Relaxed point defects in Ac8As8O25 (P1)

Each is one defect in a periodic cell, named by the atoms that it adds and removes. Nearby atoms may have rearranged, and its site needn't be the most stable one. Unless it was free, the lattice is the bulk crystal's, which may come from another functional.

One O vacancy (Ac16As16O49), relaxed in LDA:
81
Lattice="5.5263 -0.6508 9.6721 5.3543 9.864 0.0109 -13.0332 -10.5401 9.6298" pbc="T T T"
O 1.949 3.969 0.761
As 0.904 3.83 2.204
O 3.659 7.194 2.2
O 0.986 2.09 2.322
O 2.012 4.424 3.442
Ac 1.061 -0.046 3.551
As 3.545 7.03 3.938
O 4.576 5.598 4.105
O -0.711 -1.591 4.527
Ac -4.86 -3.818 4.796
Ac 3.759 3.335 4.988
O -0.501 1.241 5.271
O -4.565 -1.303 5.602
O 7.394 8.56 5.584
As 0.638 2.426 5.905
O -0.429 3.878 5.885
Ac -2.227 -0.44 6.248
O 2.202 4.942 6.362
As 0.981 -1.474 6.999
O -2.856 1.874 7.03
O 3.749 1.894 6.986
As -5.622 -1.447 7.05
O 6.411 6.652 7.094
O -5.507 -3.188 7.161
O -2.131 -2.587 7.47
O 0.577 2.21 7.636
As 3.332 5.532 7.584
O 2.109 -0.896 8.246
O -4.482 -0.849 8.259
Ac 6.548 4.53 8.34
Ac -5.455 -5.31 8.39
As 3.706 1.678 8.719
O -1.808 0.246 8.808
O 4.79 0.246 8.759
As -2.898 1.684 8.767
O -3.077 -4.484 9.024
O -7.179 -6.919 9.34
O 4.805 2.91 9.336
Ac 0.578 0.695 9.548
Ac -11.404 -9.073 9.582
Ac -2.776 -1.955 9.832
Ac 9.236 7.901 9.82
O -7.069 -3.979 9.985
O 5.047 5.75 10.077
O 0.95 3.268 10.423
O -6.995 -1.368 10.632
O -0.378 -1.443 10.643
As 0.744 -2.852 10.7
As -5.933 -2.816 10.665
Ac -8.732 -5.672 11.066
Ac 3.358 4.178 11.064
O -4.349 -0.359 11.155
O 2.285 -0.32 11.154
O -2.729 -3.402 11.823
As -5.18 -6.826 11.918
O -0.076 1.377 11.971
O -8.741 -7.871 12.238
O -6.55 -5.93 12.172
O 3.301 2.008 12.277
O 0.652 -3.079 12.431
O -5.977 -3.007 12.401
As -3.226 0.268 12.37
As 3.407 0.265 12.388
O -4.161 -6.152 13.087
Ac 0.003 -0.787 13.222
O -1.67 -5.023 13.617
As -2.795 -3.62 13.559
O -9.615 -9.758 13.815
O 2.345 0.121 13.832
O -1.739 -2.354 14.179
Ac -5.995 -4.536 14.327
Ac 2.797 2.614 14.712
O -1.505 0.462 14.903
O -6.898 -6.717 15.437
As -5.791 -8.133 15.489
O -4.224 -5.608 15.945
Ac -3.293 -1.114 15.859
O -3.197 -3.261 17.065
O -5.832 -8.335 17.223
As -3.112 -5.003 17.179
O -4.177 -5.135 18.618
